Relaxed structures from a DFT study of the reaction O-H* + SiHMe(OEt)2 → O-SiHMe(OEt)* + EtOH (first ligand exchange) on amorphous SiO2 with 4.1 OH per nm²

They can include metastable forms and reference structures, such as a clean host or a free molecule. Learned potentials proposed many of the starting structures, and made any amorphous part.

A molecule (C5H14O2Si), relaxed in r2SCAN+rVV10:
22
C5H14O2Si
Si -0.282 1.069 -0.793
H 0.189 2.474 -0.74
C -1.415 0.73 -2.216
H -0.915 0.941 -3.164
H -2.312 1.348 -2.16
H -1.721 -0.318 -2.232
C 3.131 -0.934 -0.581
C 2.083 0.026 -0.071
O 0.986 0.046 -0.983
H 3.979 -0.972 0.106
H 3.492 -0.619 -1.56
H 2.715 -1.937 -0.675
H 1.729 -0.281 0.921
H 2.5 1.036 0.028
C -1.977 -0.33 2.504
C -1.594 -0.393 1.044
O -1.007 0.85 0.663
H -2.691 0.476 2.674
H -1.097 -0.145 3.121
H -2.432 -1.271 2.819
H -0.883 -1.211 0.869
H -2.478 -0.587 0.425

A slab (C5H26O62Si30), relaxed in r2SCAN+rVV10 with the first 34 atoms held:
123
Lattice="12.0481 0 0 -0.1842 12.0409 0 0 0 30" pbc="T T F"
H 6.495 8.504 6
H 1.397 2.37 6.221
H 5.891 4.253 6.189
H 11.44 11.547 6.235
O 0.269 11.591 6.618
O 0.771 2.226 6.933
O 8.161 3.645 7.092
H 10.633 4.226 7.212
Si 6.606 3.958 7.436
Si 6.571 8.685 7.449
Si 0.771 0.764 7.654
O 7.192 10.182 7.744
H 2.94 4.14 7.884
Si 9.444 3.98 8.027
O 5.941 2.668 8.148
O 7.549 7.546 8.092
O 5.076 8.57 8.086
O 2.237 0.405 8.21
O 6.488 5.182 8.481
O 9.145 0.083 8.704
O 11.695 0.874 8.784
O 9.067 5.368 8.81
O 3.884 10.753 8.875
O 9.703 2.679 8.951
Si 7.654 6.183 8.968
Si 7.948 10.878 9.001
Si 3.326 0.06 9.346
Si 10.2 1.178 9.301
Si 4.285 9.267 9.312
O 8.806 9.659 9.647
O 2.968 8.441 9.835
O 6.863 11.426 10.101
O 5.329 9.28 10.562
O 2.308 11.819 10.685
Si 3.02 4.295 9.328
O 3.006 5.89 9.465
O 4.469 1.167 9.661
Si 5.366 2.515 9.669
O 4.391 3.752 9.987
O 1.817 3.574 10.142
O 7.321 6.413 10.538
Si 2.842 7.021 10.575
O 6.527 2.615 10.812
O 10.353 1.099 10.901
Si 9.195 9.473 11.217
O 1.399 6.781 11.281
O 11.731 3.291 11.524
O 10.678 9.995 11.518
O 4.127 7.031 11.58
O 9.041 3.192 11.75
Si 1.298 3.311 11.655
O 9 7.958 11.708
Si 7.11 11.497 11.704
Si 10.453 2.381 11.897
Si 4.962 8.4 11.911
O 7.974 0.864 12.045
Si 7.616 2.439 12.005
Si 7.658 7.079 11.965
Si 2.003 0.275 12.139
O 8.171 10.358 12.102
O 1.938 1.912 12.217
O 0.329 11.78 12.381
O 6.406 7.99 12.489
O 1.706 4.568 12.626
O 5.864 11.341 12.725
Si 1.185 6.115 12.755
Si 11.412 10.581 12.833
O 3.985 9.26 12.861
O 7.948 6.057 13.177
O 2.764 11.618 13.261
O 10.725 1.864 13.391
O 11.735 6.112 13.383
O 0.211 9.327 13.403
O 7.153 2.776 13.518
O 1.971 7.195 13.697
H 3.969 5.148 13.865
O 10.344 11.248 13.881
Si 3.378 10.282 13.959
Si 1.175 8.457 14.38
Si 5.963 11.299 14.376
Si 10.346 0.73 14.479
H 8.035 10.448 14.521
H 2.379 1.901 14.743
Si 8.269 6.486 14.727
O 9.736 7.201 14.738
C 4.446 5.025 14.837
O 8.801 1.016 14.867
Si 7.412 1.885 14.88
H 4.755 3.983 14.943
H 5.34 5.651 14.86
Si 11.219 6.586 14.873
O 2.297 9.498 14.888
O 7.144 10.284 14.856
O 4.579 10.708 14.939
O 6.264 0.748 14.95
H 7.067 8.374 15.123
O 7.143 7.437 15.362
O 0.184 7.737 15.447
O 8.362 5.142 15.643
O 11.353 0.839 15.731
C 2.703 1.847 15.784
H 3.795 1.806 15.791
O 2.272 4.728 15.932
H 9.282 4.969 15.923
O 11.055 5.333 15.882
H 3.266 6.505 15.862
H 11.703 1.714 15.972
C 3.521 5.449 15.955
H 7.539 3.746 16.055
H 11.743 4.687 16.135
H 2.33 0.912 16.21
O 7.267 2.812 16.173
Si 2.075 3.307 16.714
O 0.409 3.186 16.868
H 4.003 5.308 16.929
H 9.882 2.596 17.334
H 10.194 4.195 18.047
C 10.387 3.127 18.142
H 2.641 3.398 18.085
C 11.867 2.838 18.154
H 0.004 1.775 18.33
H 0.326 3.41 18.935
H 9.948 2.786 19.081

A slab (C5H26O62Si30), relaxed in r2SCAN+rVV10 with the first 34 atoms held:
123
Lattice="12.0481 0 0 -0.1842 12.0409 0 0 0 30" pbc="T T F"
H 6.495 8.504 6
H 1.397 2.37 6.221
H 5.891 4.253 6.189
H 11.44 11.547 6.235
O 0.269 11.591 6.618
O 0.771 2.226 6.933
O 8.161 3.645 7.092
H 10.633 4.226 7.212
Si 6.606 3.958 7.436
Si 6.571 8.685 7.449
Si 0.771 0.764 7.654
O 7.192 10.182 7.744
H 2.94 4.14 7.884
Si 9.444 3.98 8.027
O 5.941 2.668 8.148
O 7.549 7.546 8.092
O 5.076 8.57 8.086
O 2.237 0.405 8.21
O 6.488 5.182 8.481
O 9.145 0.083 8.704
O 11.695 0.874 8.784
O 9.067 5.368 8.81
O 3.884 10.753 8.875
O 9.703 2.679 8.951
Si 7.654 6.183 8.968
Si 7.948 10.878 9.001
Si 3.326 0.06 9.346
Si 10.2 1.178 9.301
Si 4.285 9.267 9.312
O 8.806 9.659 9.647
O 2.968 8.441 9.835
O 6.863 11.426 10.101
O 5.329 9.28 10.562
O 2.308 11.819 10.685
Si 3.026 4.299 9.328
O 3.035 5.895 9.451
O 4.471 1.164 9.66
Si 5.369 2.511 9.67
O 4.391 3.746 9.991
O 1.814 3.606 10.156
O 7.319 6.416 10.536
Si 2.854 7.017 10.567
O 6.531 2.61 10.811
O 10.352 1.099 10.902
Si 9.196 9.471 11.215
O 1.408 6.762 11.262
O 11.731 3.287 11.534
O 10.679 9.998 11.504
O 4.13 7.031 11.582
Si 1.297 3.317 11.664
O 9.003 7.956 11.711
Si 7.109 11.492 11.705
O 9.042 3.185 11.764
Si 10.455 2.373 11.909
Si 4.963 8.401 11.911
Si 7.615 2.433 12.01
Si 7.658 7.08 11.963
Si 2.003 0.28 12.139
O 7.971 0.858 12.052
O 8.17 10.353 12.101
O 1.946 1.917 12.211
O 0.327 11.791 12.376
O 6.408 7.992 12.49
O 1.695 4.568 12.655
Si 1.177 6.121 12.74
O 5.862 11.33 12.724
Si 11.407 10.59 12.82
O 3.981 9.258 12.858
O 7.943 6.049 13.169
O 2.762 11.62 13.26
O 10.73 1.854 13.402
O 11.718 6.136 13.35
O 0.207 9.337 13.389
O 7.139 2.769 13.52
O 1.958 7.202 13.684
O 10.328 11.245 13.859
Si 3.374 10.281 13.956
Si 1.164 8.465 14.368
Si 5.962 11.283 14.374
Si 10.342 0.717 14.489
H 8.024 10.409 14.498
H 2.272 2.118 14.683
Si 8.253 6.464 14.723
O 9.715 7.189 14.748
Si 11.206 6.594 14.846
O 8.8 1.026 14.874
Si 7.402 1.876 14.881
H 3.673 4.834 14.92
O 2.289 9.498 14.883
O 7.138 10.261 14.852
O 4.574 10.699 14.938
O 6.265 0.731 14.95
H 7.034 8.333 15.134
O 7.115 7.395 15.365
O 0.166 7.744 15.428
O 8.363 5.115 15.631
O 11.345 0.759 15.74
C 2.605 1.903 15.701
H 3.698 1.879 15.697
H 3.218 6.331 15.734
O 11.087 5.314 15.837
H 9.283 4.94 15.902
C 3.409 5.27 15.891
H 2.249 0.907 15.974
H 11.831 4.714 16.007
H 11.622 1.6 16.15
H 7.511 3.732 16.06
O 7.235 2.8 16.175
O 2.158 4.702 16.325
H 5.408 5.626 16.559
Si 1.97 3.17 16.875
C 4.525 5.077 16.893
O 0.313 3.015 16.997
H 4.808 4.027 17
H 9.71 3.096 17.341
H 4.236 5.464 17.871
H 10.327 1.653 18.149
C 10.283 2.742 18.199
H 2.513 3.012 18.247
C 11.664 3.344 18.227
H 11.617 4.433 18.316
H 0.195 2.957 19.07
H 9.739 3.023 19.101

A slab (C5H26O62Si30), relaxed in r2SCAN+rVV10 with the first 34 atoms held:
123
Lattice="12.0481 0 0 -0.1842 12.0409 0 0 0 30" pbc="T T F"
H 6.495 8.504 6
H 1.397 2.37 6.221
H 5.891 4.253 6.189
H 11.44 11.547 6.235
O 0.269 11.591 6.618
O 0.771 2.226 6.933
O 8.161 3.645 7.092
H 10.633 4.226 7.212
Si 6.606 3.958 7.436
Si 6.571 8.685 7.449
Si 0.771 0.764 7.654
O 7.192 10.182 7.744
H 2.94 4.14 7.884
Si 9.444 3.98 8.027
O 5.941 2.668 8.148
O 7.549 7.546 8.092
O 5.076 8.57 8.086
O 2.237 0.405 8.21
O 6.488 5.182 8.481
O 9.145 0.083 8.704
O 11.695 0.874 8.784
O 9.067 5.368 8.81
O 3.884 10.753 8.875
O 9.703 2.679 8.951
Si 7.654 6.183 8.968
Si 7.948 10.878 9.001
Si 3.326 0.06 9.346
Si 10.2 1.178 9.301
Si 4.285 9.267 9.312
O 8.806 9.659 9.647
O 2.968 8.441 9.835
O 6.863 11.426 10.101
O 5.329 9.28 10.562
O 2.308 11.819 10.685
Si 3.013 4.293 9.328
O 3.015 5.889 9.46
O 4.472 1.163 9.66
Si 5.365 2.514 9.668
O 4.379 3.743 9.991
O 1.798 3.587 10.14
O 7.321 6.418 10.538
Si 2.846 7.02 10.568
O 6.53 2.622 10.804
O 10.345 1.094 10.903
Si 9.197 9.471 11.214
O 1.396 6.793 11.259
O 10.684 9.995 11.49
O 11.725 3.271 11.554
O 4.127 7.029 11.579
Si 1.293 3.314 11.656
O 8.996 7.96 11.719
Si 7.107 11.49 11.705
O 9.04 3.178 11.784
Si 10.448 2.358 11.921
Si 4.957 8.4 11.91
O 7.96 0.862 12.044
Si 7.604 2.435 12.009
Si 7.653 7.078 11.969
Si 2.009 0.287 12.138
O 8.179 10.361 12.103
O 1.954 1.923 12.211
O 0.329 11.799 12.366
O 6.4 7.986 12.497
O 1.69 4.585 12.617
Si 1.165 6.133 12.729
O 5.865 11.317 12.726
O 3.967 9.264 12.844
Si 11.428 10.58 12.799
O 7.943 6.041 13.171
O 11.707 6.161 13.329
O 0.246 9.333 13.346
O 2.763 11.633 13.27
O 10.721 1.82 13.413
O 7.107 2.766 13.513
O 1.963 7.187 13.689
H 3.943 5.251 13.905
O 10.353 11.222 13.855
Si 3.37 10.282 13.954
Si 1.175 8.465 14.359
Si 5.954 11.272 14.378
Si 10.288 0.679 14.475
H 8.009 10.379 14.479
H 2.608 2.986 14.678
Si 8.275 6.421 14.728
O 8.745 0.988 14.828
Si 11.223 6.596 14.846
O 9.722 7.164 14.759
O 6.222 0.727 14.947
Si 7.362 1.866 14.869
H 0.866 2.864 14.919
C 4.384 5.173 14.899
O 2.288 9.503 14.88
O 7.132 10.255 14.86
O 4.573 10.677 14.938
H 4.945 4.235 14.954
H 5.1 5.993 15.004
H 7.042 8.269 15.182
C 1.814 3.061 15.427
O 7.138 7.33 15.406
O 0.152 7.78 15.409
O 8.43 5.052 15.603
O 11.222 0.73 15.792
O 11.224 5.309 15.832
O 1.741 4.428 15.897
H 9.342 4.902 15.91
H 0.074 4.934 16.003
H 7.568 3.701 16.061
H 1.977 1.062 16.17
O 7.244 2.783 16.172
Si 3.123 5.284 16.253
H 11.062 1.406 16.452
H 2.621 6.661 16.47
C 2.041 2.081 16.555
H 3.018 2.229 17.013
H 1.285 2.202 17.333
H 5.735 5.088 17.321
O 3.723 4.659 17.637
C 5.029 4.944 18.148
H 5.56 2.884 18.44
H 4.987 5.88 18.716
C 5.477 3.8 19.025
H 6.455 4.018 19.457
H 4.765 3.642 19.836

A slab (C5H26O62Si30), relaxed in r2SCAN+rVV10 with the first 34 atoms held:
123
Lattice="12.0481 0 0 -0.1842 12.0409 0 0 0 30" pbc="T T F"
H 6.495 8.504 6
H 1.397 2.37 6.221
H 5.891 4.253 6.189
H 11.44 11.547 6.236
O 0.269 11.59 6.618
O 0.771 2.226 6.933
O 8.161 3.645 7.092
H 10.634 4.226 7.212
Si 6.606 3.958 7.436
Si 6.571 8.685 7.449
Si 0.771 0.764 7.654
O 7.192 10.182 7.744
H 2.94 4.14 7.884
Si 9.444 3.98 8.027
O 5.941 2.668 8.148
O 7.549 7.546 8.092
O 5.076 8.57 8.086
O 2.237 0.405 8.21
O 6.488 5.182 8.481
O 9.145 0.083 8.704
O 11.695 0.874 8.784
O 9.067 5.368 8.81
O 3.884 10.753 8.875
O 9.703 2.679 8.951
Si 7.654 6.183 8.968
Si 7.948 10.878 9
Si 3.326 0.06 9.346
Si 10.2 1.178 9.301
Si 4.285 9.267 9.312
O 8.806 9.659 9.647
O 2.968 8.441 9.835
O 6.863 11.426 10.101
O 5.329 9.28 10.562
O 2.308 11.819 10.685
Si 3.004 4.29 9.329
O 2.989 5.884 9.472
O 4.471 1.163 9.662
Si 5.364 2.517 9.669
O 4.373 3.743 9.989
O 1.789 3.575 10.135
O 7.32 6.422 10.535
Si 2.841 7.024 10.575
O 6.526 2.63 10.808
O 10.355 1.097 10.902
Si 9.196 9.475 11.217
O 1.393 6.817 11.281
O 10.678 10.009 11.503
O 11.729 3.27 11.581
O 4.128 7.027 11.577
Si 1.296 3.312 11.658
O 9.002 7.96 11.714
Si 7.107 11.489 11.706
O 9.042 3.176 11.789
Si 10.448 2.35 11.935
Si 4.962 8.397 11.907
O 7.963 0.862 12.024
Si 7.606 2.433 12.009
Si 7.659 7.08 11.966
Si 2.011 0.285 12.137
O 8.174 10.357 12.104
O 1.968 1.921 12.206
O 0.337 11.793 12.383
O 6.404 7.988 12.494
O 1.722 4.594 12.599
Si 1.179 6.132 12.741
O 5.868 11.325 12.736
O 3.966 9.261 12.839
Si 11.421 10.584 12.818
O 7.947 6.038 13.16
O 0.24 9.32 13.344
O 2.774 11.639 13.271
O 10.707 1.802 13.42
O 11.729 6.133 13.368
O 7.105 2.747 13.515
O 1.975 7.174 13.718
Si 3.372 10.28 13.945
O 10.376 11.222 13.898
H 3.906 2.277 14.249
H 3.809 4.037 14.384
Si 1.173 8.46 14.353
Si 5.955 11.274 14.387
Si 10.288 0.691 14.521
H 0.818 2.972 14.491
H 8.025 10.439 14.597
Si 8.271 6.42 14.72
O 9.718 7.176 14.738
O 8.713 0.924 14.8
Si 7.365 1.847 14.874
C 3.646 3.1 14.919
Si 11.212 6.599 14.864
O 2.284 9.506 14.874
O 7.123 10.255 14.882
O 4.569 10.671 14.939
O 6.199 0.727 14.964
H 7.033 8.264 15.154
O 7.128 7.329 15.387
O 0.16 7.779 15.422
Si 1.896 2.946 15.488
O 8.425 5.054 15.592
H 4.347 3.063 15.757
O 11.056 0.877 15.91
H 9.336 4.905 15.905
O 11.149 5.349 15.888
H 12.023 0.971 16.001
H 7.578 3.687 16.06
O 1.654 1.494 16.234
O 7.254 2.77 16.171
H -0.062 4.909 16.165
H 3.479 0.527 16.407
O 1.486 4.227 16.461
H 3.257 5.193 16.931
H 1.433 10.955 16.869
C 2.629 0.802 17.039
C 2.372 4.804 17.443
H 1.337 6.691 17.5
C 1.797 11.625 17.648
H 2.994 1.477 17.821
H 2.694 4.019 18.134
C 1.649 5.901 18.183
H 2.526 11.079 18.25
H 0.959 11.909 18.285
H 0.764 5.509 18.687
H 2.31 6.337 18.934

A slab (H12O60Si29), relaxed in r2SCAN+rVV10 with the first 34 atoms held:
101
Lattice="12.0481 0 0 -0.1842 12.0409 0 0 0 30" pbc="T T F"
H 6.495 8.504 6
H 1.397 2.37 6.221
H 5.891 4.253 6.189
H 11.44 11.547 6.236
O 0.269 11.59 6.618
O 0.771 2.226 6.933
O 8.161 3.645 7.092
H 10.634 4.226 7.212
Si 6.606 3.958 7.436
Si 6.571 8.685 7.449
Si 0.771 0.764 7.654
O 7.192 10.182 7.744
H 2.94 4.14 7.884
Si 9.444 3.98 8.027
O 5.941 2.668 8.148
O 7.549 7.546 8.092
O 5.076 8.57 8.086
O 2.237 0.405 8.21
O 6.488 5.182 8.481
O 9.145 0.083 8.704
O 11.695 0.874 8.784
O 9.067 5.368 8.81
O 3.884 10.753 8.875
O 9.703 2.679 8.951
Si 7.654 6.183 8.968
Si 7.948 10.878 9
Si 3.326 0.06 9.346
Si 10.2 1.178 9.301
Si 4.285 9.267 9.312
O 8.806 9.659 9.647
O 2.968 8.441 9.835
O 6.863 11.426 10.101
O 5.329 9.28 10.562
O 2.308 11.819 10.685
Si 3.016 4.295 9.329
O 3.014 5.892 9.455
O 4.471 1.165 9.661
Si 5.367 2.515 9.67
O 4.384 3.747 9.988
O 1.807 3.597 10.158
O 7.323 6.42 10.536
Si 2.855 7.018 10.569
O 6.529 2.627 10.81
O 10.352 1.096 10.902
Si 9.197 9.473 11.215
O 1.411 6.781 11.275
O 10.684 9.995 11.498
O 11.73 3.277 11.551
O 4.137 7.026 11.574
Si 1.298 3.308 11.67
O 9.001 7.961 11.716
Si 7.107 11.492 11.704
O 9.043 3.181 11.777
Si 10.452 2.364 11.915
Si 4.961 8.4 11.91
O 7.964 0.863 12.031
Si 7.609 2.436 12.011
Si 7.656 7.083 11.966
Si 2.013 0.28 12.142
O 8.183 10.365 12.104
O 1.949 1.913 12.218
O 0.337 11.78 12.374
O 6.408 7.998 12.49
O 1.69 4.568 12.652
Si 1.182 6.119 12.742
O 5.865 11.32 12.724
O 3.964 9.253 12.846
Si 11.43 10.569 12.81
O 7.941 6.049 13.168
O 11.717 6.14 13.346
O 2.767 11.621 13.268
O 10.727 1.828 13.406
O 0.233 9.307 13.357
O 7.133 2.757 13.523
O 1.967 7.167 13.717
O 10.374 11.213 13.885
Si 3.372 10.274 13.955
Si 1.176 8.45 14.364
Si 5.954 11.275 14.377
Si 10.306 0.694 14.469
H 8.011 10.401 14.467
Si 8.239 6.453 14.729
O 8.746 0.924 14.796
Si 11.198 6.605 14.835
O 9.705 7.181 14.757
O 6.226 0.726 14.949
Si 7.388 1.845 14.873
O 2.283 9.497 14.882
O 7.138 10.26 14.853
O 4.576 10.669 14.936
H 7.026 8.327 15.138
O 7.112 7.391 15.371
O 0.153 7.756 15.421
O 8.354 5.099 15.623
O 11.255 0.948 15.756
O 11.115 5.319 15.837
H 11.855 4.716 15.936
H 9.26 4.922 15.927
H 7.547 3.69 16.07
O 7.324 2.746 16.185
H 11.227 0.332 16.489

A slab (C3H20O61Si30), relaxed in r2SCAN+rVV10 with the first 34 atoms held:
114
Lattice="12.0481 0 0 -0.1842 12.0409 0 0 0 30" pbc="T T F"
H 6.495 8.504 6
H 1.397 2.37 6.221
H 5.891 4.253 6.189
H 11.44 11.547 6.235
O 0.269 11.591 6.618
O 0.771 2.226 6.933
O 8.161 3.645 7.092
H 10.633 4.226 7.212
Si 6.606 3.958 7.436
Si 6.571 8.685 7.449
Si 0.771 0.764 7.654
O 7.192 10.182 7.744
H 2.94 4.14 7.884
Si 9.444 3.98 8.027
O 5.941 2.668 8.148
O 7.549 7.546 8.092
O 5.076 8.57 8.086
O 2.237 0.405 8.21
O 6.488 5.182 8.481
O 9.145 0.083 8.704
O 11.695 0.874 8.784
O 9.067 5.368 8.81
O 3.884 10.753 8.875
O 9.703 2.679 8.951
Si 7.654 6.183 8.968
Si 7.948 10.878 9.001
Si 3.326 0.06 9.346
Si 10.2 1.178 9.301
Si 4.285 9.267 9.312
O 8.806 9.659 9.647
O 2.968 8.441 9.835
O 6.863 11.426 10.101
O 5.329 9.28 10.562
O 2.308 11.819 10.685
Si 3.02 4.296 9.328
O 3.014 5.891 9.46
O 4.47 1.165 9.661
Si 5.367 2.514 9.668
O 4.387 3.747 9.989
O 1.81 3.586 10.144
O 7.32 6.416 10.536
Si 2.848 7.02 10.572
O 6.534 2.617 10.803
O 10.353 1.096 10.902
Si 9.195 9.472 11.216
O 1.402 6.78 11.273
O 11.731 3.281 11.541
O 10.679 9.997 11.51
O 4.13 7.03 11.579
Si 1.298 3.311 11.656
O 9 7.958 11.711
Si 7.107 11.492 11.705
O 9.044 3.182 11.773
Si 10.454 2.367 11.911
Si 4.961 8.401 11.911
O 7.968 0.861 12.044
Si 7.612 2.435 12.005
Si 7.656 7.08 11.966
Si 2.007 0.276 12.141
O 8.174 10.359 12.103
O 1.943 1.913 12.213
O 0.334 11.777 12.382
O 6.406 7.995 12.489
O 1.704 4.568 12.633
Si 1.18 6.117 12.743
O 5.861 11.329 12.723
O 3.97 9.262 12.848
Si 11.416 10.575 12.826
O 7.944 6.051 13.171
O 2.764 11.627 13.273
O 10.734 1.837 13.403
O 11.727 6.113 13.365
O 0.209 9.315 13.391
O 7.123 2.77 13.51
O 1.967 7.18 13.702
O 10.351 11.239 13.879
Si 3.37 10.276 13.958
Si 1.168 8.447 14.377
Si 5.955 11.285 14.375
Si 10.31 0.711 14.482
H 8.017 10.407 14.472
H 1.69 2.728 14.629
Si 8.258 6.467 14.728
O 9.725 7.186 14.744
O 8.767 1.006 14.845
O 6.238 0.737 14.945
Si 7.377 1.878 14.871
Si 11.207 6.57 14.863
O 2.283 9.496 14.881
O 7.14 10.275 14.853
O 4.574 10.686 14.937
H 7.046 8.344 15.137
H 3.666 4.002 15.432
O 7.129 7.407 15.366
O 0.17 7.727 15.436
H 2.239 5.036 15.481
O 8.372 5.115 15.629
C 1.834 2.926 15.693
O 11.252 0.844 15.776
C 2.696 4.143 15.912
H 9.29 4.963 15.924
O 11.091 5.304 15.86
H 7.519 3.741 16.043
H 11.752 4.58 15.968
H 2.297 2.04 16.143
O 7.252 2.805 16.164
O 0.535 3.132 16.295
Si 11.752 1.864 16.959
H 2.859 4.318 16.976
H 9.511 2.862 17.238
H 0.659 1.089 17.779
C 10.331 2.565 17.895
H 10.637 3.43 18.485
H 9.925 1.816 18.578

A slab (C3H20O61Si30), relaxed in r2SCAN+rVV10 with the first 34 atoms held:
114
Lattice="12.0481 0 0 -0.1842 12.0409 0 0 0 30" pbc="T T F"
H 6.495 8.504 6
H 1.397 2.37 6.221
H 5.891 4.253 6.189
H 11.44 11.547 6.235
O 0.269 11.591 6.618
O 0.771 2.226 6.933
O 8.161 3.645 7.092
H 10.633 4.226 7.212
Si 6.606 3.958 7.436
Si 6.571 8.685 7.449
Si 0.771 0.764 7.654
O 7.192 10.182 7.744
H 2.94 4.14 7.884
Si 9.444 3.98 8.027
O 5.941 2.668 8.148
O 7.549 7.546 8.092
O 5.076 8.57 8.086
O 2.237 0.405 8.21
O 6.488 5.182 8.481
O 9.145 0.083 8.704
O 11.695 0.874 8.784
O 9.067 5.368 8.81
O 3.884 10.753 8.875
O 9.703 2.679 8.951
Si 7.654 6.183 8.968
Si 7.948 10.878 9.001
Si 3.326 0.06 9.346
Si 10.2 1.178 9.301
Si 4.285 9.267 9.312
O 8.806 9.659 9.647
O 2.968 8.441 9.835
O 6.863 11.426 10.101
O 5.329 9.28 10.562
O 2.308 11.819 10.685
Si 3.015 4.293 9.327
O 2.998 5.887 9.468
O 4.47 1.165 9.661
Si 5.366 2.515 9.668
O 4.385 3.748 9.989
O 1.806 3.57 10.133
O 7.321 6.416 10.536
Si 2.842 7.022 10.575
O 6.534 2.62 10.801
O 10.355 1.097 10.903
Si 9.195 9.473 11.217
O 1.395 6.795 11.279
O 10.678 10 11.516
O 11.735 3.279 11.553
O 4.128 7.029 11.577
Si 1.304 3.308 11.651
O 8.999 7.959 11.711
Si 7.105 11.493 11.705
O 9.046 3.181 11.774
Si 10.456 2.365 11.915
Si 4.96 8.4 11.91
O 7.967 0.863 12.042
Si 7.612 2.437 12.003
Si 7.656 7.08 11.966
Si 2.009 0.274 12.142
O 8.173 10.36 12.104
O 1.95 1.911 12.211
O 0.336 11.775 12.391
O 6.405 7.994 12.488
O 1.723 4.574 12.61
Si 1.184 6.116 12.745
O 5.859 11.331 12.723
O 3.97 9.259 12.849
Si 11.416 10.574 12.834
O 7.945 6.052 13.171
O 2.767 11.623 13.271
O 10.73 1.834 13.409
O 11.738 6.087 13.384
O 0.203 9.311 13.401
O 7.119 2.773 13.506
O 1.969 7.177 13.707
O 10.352 11.241 13.889
Si 3.37 10.273 13.959
Si 1.167 8.442 14.383
Si 5.951 11.288 14.374
Si 10.3 0.712 14.49
H 1.152 2.544 14.524
H 8.017 10.422 14.478
Si 8.261 6.469 14.726
O 9.733 7.176 14.742
O 8.754 1.004 14.841
O 6.225 0.743 14.94
Si 7.368 1.882 14.868
Si 11.213 6.556 14.877
O 2.281 9.495 14.883
O 7.14 10.284 14.855
O 4.573 10.685 14.938
H 7.057 8.357 15.131
H 3.488 2.028 15.229
H 1.949 3.947 15.243
C 1.571 2.944 15.45
O 7.139 7.419 15.362
O 0.174 7.718 15.443
O 8.363 5.118 15.63
O 11.229 0.854 15.793
H 9.278 4.971 15.938
O 11.078 5.303 15.887
C 2.681 2.058 15.964
H 7.507 3.745 16.04
H 11.711 4.564 16.046
H 2.343 1.031 16.121
O 7.243 2.808 16.161
O 0.487 3.115 16.391
H 3.088 2.438 16.902
Si 11.69 1.837 17.023
H 9.473 2.899 17.266
H 0.527 1.022 17.878
C 10.26 2.549 17.936
H 9.81 1.792 18.581
H 10.579 3.381 18.566

A slab (C3H20O61Si30), relaxed in r2SCAN+rVV10 with the first 34 atoms held:
114
Lattice="12.0481 0 0 -0.1842 12.0409 0 0 0 30" pbc="T T F"
H 6.495 8.504 6
H 1.397 2.37 6.221
H 5.891 4.253 6.189
H 11.44 11.547 6.235
O 0.269 11.591 6.618
O 0.771 2.226 6.933
O 8.161 3.645 7.092
H 10.633 4.226 7.212
Si 6.606 3.958 7.436
Si 6.571 8.685 7.449
Si 0.771 0.764 7.654
O 7.192 10.182 7.744
H 2.94 4.14 7.884
Si 9.444 3.98 8.027
O 5.941 2.668 8.148
O 7.549 7.546 8.092
O 5.076 8.57 8.086
O 2.237 0.405 8.21
O 6.488 5.182 8.481
O 9.145 0.083 8.704
O 11.695 0.874 8.784
O 9.067 5.368 8.81
O 3.884 10.753 8.875
O 9.703 2.679 8.951
Si 7.654 6.183 8.968
Si 7.948 10.878 9.001
Si 3.326 0.06 9.346
Si 10.2 1.178 9.301
Si 4.285 9.267 9.312
O 8.806 9.659 9.647
O 2.968 8.441 9.835
O 6.863 11.426 10.101
O 5.329 9.28 10.562
O 2.308 11.819 10.685
Si 3.02 4.298 9.329
O 3.023 5.894 9.457
O 4.47 1.164 9.66
Si 5.366 2.513 9.669
O 4.387 3.747 9.989
O 1.809 3.601 10.153
O 7.319 6.417 10.536
Si 2.853 7.02 10.572
O 6.527 2.613 10.811
O 10.353 1.098 10.901
Si 9.195 9.471 11.216
O 1.41 6.775 11.276
O 11.727 3.289 11.537
O 10.679 9.994 11.509
O 4.133 7.032 11.58
Si 1.294 3.315 11.663
O 9 7.957 11.709
Si 7.108 11.493 11.705
O 9.04 3.187 11.758
Si 10.451 2.375 11.902
Si 4.962 8.403 11.912
O 7.972 0.861 12.046
Si 7.614 2.434 12.007
Si 7.656 7.08 11.966
Si 2.004 0.278 12.139
O 8.174 10.358 12.103
O 1.938 1.913 12.206
O 0.331 11.779 12.377
O 6.408 7.997 12.49
O 1.698 4.566 12.65
Si 1.18 6.117 12.747
O 5.863 11.333 12.726
Si 11.42 10.573 12.822
O 3.974 9.263 12.852
O 7.942 6.051 13.171
O 2.76 11.626 13.27
O 10.719 1.844 13.392
O 11.721 6.129 13.353
O 0.218 9.316 13.383
O 7.146 2.767 13.519
O 1.968 7.176 13.711
O 10.358 11.238 13.88
Si 3.369 10.28 13.958
Si 1.169 8.448 14.377
Si 5.956 11.287 14.377
Si 10.327 0.713 14.474
H 2.669 2.535 14.494
H 8.021 10.419 14.514
Si 8.253 6.467 14.727
O 9.717 7.194 14.743
O 8.788 0.996 14.866
Si 7.399 1.874 14.88
Si 11.2 6.58 14.851
O 2.284 9.498 14.884
O 7.132 10.269 14.859
O 4.57 10.698 14.937
O 6.255 0.737 14.95
H 7.034 8.337 15.135
O 7.121 7.401 15.369
O 0.162 7.735 15.432
C 2.87 2.477 15.562
O 8.377 5.117 15.63
O 11.305 0.862 15.741
H 3.922 2.72 15.73
O 11.094 5.305 15.841
H 2.712 1.449 15.896
H 11.736 4.555 15.891
H 9.301 4.97 15.912
H 7.538 3.737 16.05
H 2.15 4.466 15.979
O 0.585 3.166 16.139
O 7.272 2.801 16.173
C 1.997 3.442 16.326
Si 11.858 1.896 16.879
H 9.664 2.965 17.243
H 2.223 3.417 17.396
H 0.819 1.175 17.684
C 10.447 2.539 17.874
H 9.984 1.729 18.441
H 10.775 3.306 18.578
